Trigonal Ca2CN2H2 from first principles

Ca2CN2H2 was built from Sr2CN2F2 (P-3m1; itself a constructed crystal) by replacing F by H, then replacing Sr by Ca.

Method
We optimised the atoms and lattice with plane-wave HSE06 in VASP, keeping the symmetry. We then ran RPA@r2SCAN (VASP) on the result. For comparison we relaxed it with r2SCAN (VASP).

Computing times, on virtual CPUs of a shared Intel Xeon server
Method | k-points | One run
HSE06 (VASP) | 4×4×2 | not given
r2SCAN (VASP) | 7×7×3 | not given
GLLB-SC (GPAW) | 7×7×3 | 2.1 min on 2 CPUs
RPA@r2SCAN (VASP) | n/a | not given
One run is the wall time to compute the 7-atom cell from scratch, at fixed geometry with those k-points, plus any analysis of its bands, orbitals and charges, which differs between methods. Semilocal runs correct the energies, forces and stresses of HSE06 (VASP) for a coarse k-mesh, and a single run's time leaves them out. The RPA's time for a cell covers about twenty starts of its program, on the primitive cell and several k-meshes, which count as one run.

The formation energy's elemental references include diamond-cubic C. The RPA's numerical error is about 5 meV per atom in a crystal with a clear gap and 15 in one without, or at times three times that, so it doesn't resolve smaller differences. The HSE06 k-mesh is coarse, which can put its gap about 0.05 eV off.

Properties
Property | Method and value
Band gap (eV) | HSE06 gives 4.06, r2SCAN gives 3.28
Formation energy (eV/atom) | HSE06 gives −0.786, r2SCAN gives −0.886, RPA@r2SCAN gives −0.779
Volume per atom (Å³) | HSE06 gives 14.06, r2SCAN gives 13.99
Bulk modulus (GPa) | HSE06 gives 58, r2SCAN gives 59

In HSE06 the gap is indirect; the conduction edge is mainly Ca d. GLLB-SC in the program GPAW disagrees on the band gap, giving 5.81 eV. rMGGAC in the program VASP has no result, as it failed a test of convergence.

Stability
At 0 K, PBEsol in the program GPAW finds no imaginary vibration at the zone centre.

Structure
data_Ca2CN2H2
_symmetry_space_group_name_H-M 'P-3m1'
_symmetry_Int_Tables_number 164
_cell_length_a 3.758
_cell_length_b 3.758
_cell_length_c 8.048
_cell_angle_alpha 90
_cell_angle_beta 90
_cell_angle_gamma 120
loop_
_atom_site_label
_atom_site_fract_x
_atom_site_fract_y
_atom_site_fract_z
C1 0 0 0
N1 0 0 0.1524
H1 0.6667 0.3333 0.4087
Ca1 0.3333 0.6667 0.3015